Relaxed structures from a DFT study of Ga on Ge's site at the intrinsic stacking fault on (111) in Ge (Fd-3m)

They can include metastable forms, forms that only their symmetry keeps from distorting, and reference structures, such as a clean host or a free molecule. Many lattices were held, and may come from another functional. Learned potentials proposed many of the starting structures, and made any amorphous part.

A periodic cell with the fault and a point defect at one site (1 Ga and 191 Ge atoms), relaxed in r2SCAN:
192
Lattice="12.0491 -6.9566 0 0 13.9131 0 0 0 26.2725" pbc="T T T"
Ge 6.025 -3.478 2.435
Ge 10.049 -3.483 2.43
Ge -0.001 0.001 2.405
Ge 4.006 -0.003 2.43
Ge 8.032 0.001 2.437
Ge 1.999 3.473 2.43
Ge 6.024 3.479 2.436
Ge 10.042 3.49 2.43
Ge 0 6.958 2.435
Ge 4.016 6.957 2.437
Ge 8.042 6.953 2.43
Ge 2.006 10.446 2.43
Ge 8.036 -4.639 3.251
Ge 6.019 -1.156 3.253
Ge 10.041 -1.164 3.253
Ge 1.99 -1.148 3.265
Ge -0.001 2.299 3.264
Ge 4.012 2.317 3.251
Ge 8.037 2.323 3.253
Ge 2.007 5.792 3.253
Ge 6.029 5.8 3.253
Ge 10.058 5.808 3.265
Ge 0 9.281 3.251
Ge 4.011 9.28 3.253
Ge 8.034 -4.638 5.71
Ge 2.015 -1.163 5.717
Ge 6.024 -1.16 5.712
Ge 10.042 -1.159 5.712
Ge 0 2.328 5.717
Ge 4.015 2.318 5.711
Ge 8.033 2.32 5.712
Ge 2.008 5.797 5.712
Ge 6.025 5.797 5.713
Ge 10.034 5.794 5.717
Ge 0 9.278 5.71
Ge 4.017 9.277 5.712
Ge 10.043 -5.798 6.534
Ge 4.019 -2.32 6.542
Ge 8.033 -2.319 6.533
Ge 2.006 1.159 6.534
Ge 6.024 1.159 6.533
Ge 10.042 1.16 6.533
Ge 0 4.641 6.542
Ge 4.016 4.637 6.533
Ge 8.03 4.636 6.542
Ge 2.008 8.117 6.533
Ge 6.025 8.116 6.533
Ge 0 11.597 6.534
Ge 10.041 -5.797 8.989
Ge 4.02 -2.32 8.995
Ge 8.033 -2.319 8.989
Ge 2.01 1.16 8.989
Ge 6.025 1.159 8.989
Ge 10.042 1.16 8.989
Ge 0.001 4.641 8.995
Ge 4.017 4.638 8.989
Ge 8.03 4.636 8.995
Ge 2.009 8.116 8.989
Ge 6.025 8.116 8.989
Ge 0.001 11.594 8.989
Ge 6.027 -3.479 9.82
Ge 10.041 -3.478 9.817
Ge 0.001 0 9.816
Ge 4.017 0 9.817
Ge 8.034 0 9.817
Ge 2.009 3.479 9.817
Ge 6.023 3.477 9.82
Ge 10.042 3.478 9.817
Ge 0.001 6.959 9.82
Ge 4.017 6.957 9.817
Ge 8.033 6.957 9.817
Ge 2.009 10.435 9.817
Ge 6.026 -3.479 12.293
Ge 10.041 -3.478 12.29
Ge 0.001 0 12.289
Ge 4.017 0.001 12.291
Ge 8.033 0 12.291
Ge 2.01 3.478 12.29
Ge 6.024 3.478 12.293
Ge 10.042 3.478 12.29
Ge 0.001 6.958 12.293
Ge 4.017 6.957 12.291
Ge 8.033 6.957 12.29
Ge 2.008 10.435 12.291
Ge 10.042 -5.797 13.123
Ge 4.016 -2.318 13.121
Ge 8.034 -2.318 13.124
Ge 2.009 1.159 13.123
Ge 6.025 1.159 13.124
Ge 10.041 1.16 13.124
Ge 0.001 4.637 13.121
Ge 4.017 4.638 13.124
Ge 8.034 4.638 13.121
Ge 2.009 8.116 13.124
Ge 6.025 8.116 13.124
Ge 0.001 11.595 13.123
Ge 10.042 -5.797 15.597
Ge 4.015 -2.317 15.594
Ge 8.033 -2.318 15.598
Ge 2.008 1.16 15.596
Ge 6.025 1.16 15.598
Ge 10.041 1.16 15.597
Ge 0 4.636 15.593
Ge 4.016 4.639 15.597
Ge 8.035 4.639 15.594
Ge 2.009 8.117 15.598
Ge 6.025 8.117 15.598
Ge 0 11.595 15.596
Ge 6.022 -3.476 16.421
Ge 10.042 -3.478 16.424
Ge 0 0.001 16.426
Ge 4.016 0.001 16.424
Ge 8.033 0.001 16.425
Ge 2.008 3.479 16.424
Ge 6.027 3.481 16.42
Ge 10.041 3.48 16.424
Ge 0 6.954 16.42
Ge 4.017 6.957 16.425
Ge 8.034 6.957 16.424
Ge 2.008 10.436 16.424
Ge 6.02 -3.475 18.875
Ge 10.041 -3.479 18.879
Ge 0 0.001 18.882
Ge 4.014 0.001 18.879
Ge 8.033 0.001 18.881
Ge 2.007 3.477 18.879
Ge 6.028 3.481 18.875
Ge 10.042 3.481 18.879
Ge 0 6.953 18.875
Ge 4.016 6.957 18.881
Ge 8.035 6.958 18.879
Ge 2.007 10.437 18.879
Ge 8.027 -4.634 19.693
Ge 2.007 -1.158 19.708
Ge 6.023 -1.158 19.701
Ge 10.041 -1.161 19.701
Ge 0 2.319 19.707
Ge 4.021 2.323 19.694
Ge 8.034 2.321 19.701
Ge 2.008 5.796 19.701
Ge 6.026 5.799 19.701
Ge 10.041 5.798 19.708
Ge 0 9.27 19.694
Ge 4.014 9.277 19.701
Ge 8.03 -4.636 22.148
Ge 4.017 2.32 22.148
Ge 0 9.275 22.148
Ge 1.999 -1.153 22.166
Ge 6.021 -1.158 22.16
Ge 10.041 -1.161 22.16
Ge -0.001 2.31 22.166
Ge 8.035 2.321 22.16
Ge 2.007 5.795 22.16
Ge 6.027 5.799 22.16
Ge 10.049 5.803 22.166
Ge 4.013 9.278 22.16
Ge 10.027 -5.788 22.992
Ge 4.01 -2.315 22.982
Ge 8.029 -2.319 22.978
Ge 2.021 1.168 22.992
Ge 6.024 1.164 22.978
Ge 10.043 1.158 22.978
Ge 0 4.632 22.982
Ge 4.019 4.637 22.978
Ge 8.038 4.642 22.982
Ge 2.005 8.115 22.978
Ge 6.024 8.12 22.978
Ge -0.001 11.58 22.992
Ge 10.062 -5.808 25.442
Ge 4.006 -2.312 25.442
Ge 8.029 -2.313 25.437
Ge 1.984 1.147 25.442
Ge 6.029 1.161 25.437
Ge 10.038 1.156 25.437
Ge -0.001 4.627 25.442
Ge 4.019 4.643 25.437
Ge 8.042 4.645 25.441
Ge 2.01 8.112 25.437
Ge 6.018 8.118 25.437
Ge -0.001 11.623 25.442
Ga 12.048 -6.955 26.25
Ge 6.018 -3.474 26.249
Ge 10.027 -3.491 26.241
Ge 4.01 0.019 26.24
Ge 2.02 3.466 26.241
Ge 6.03 3.483 26.249
Ge 10.058 3.475 26.24
Ge -0.001 6.951 26.249
Ge 8.037 6.976 26.241
Ge 1.989 10.432 26.24
Ge 8.032 0.001 26.25
Ge 4.016 6.957 26.25
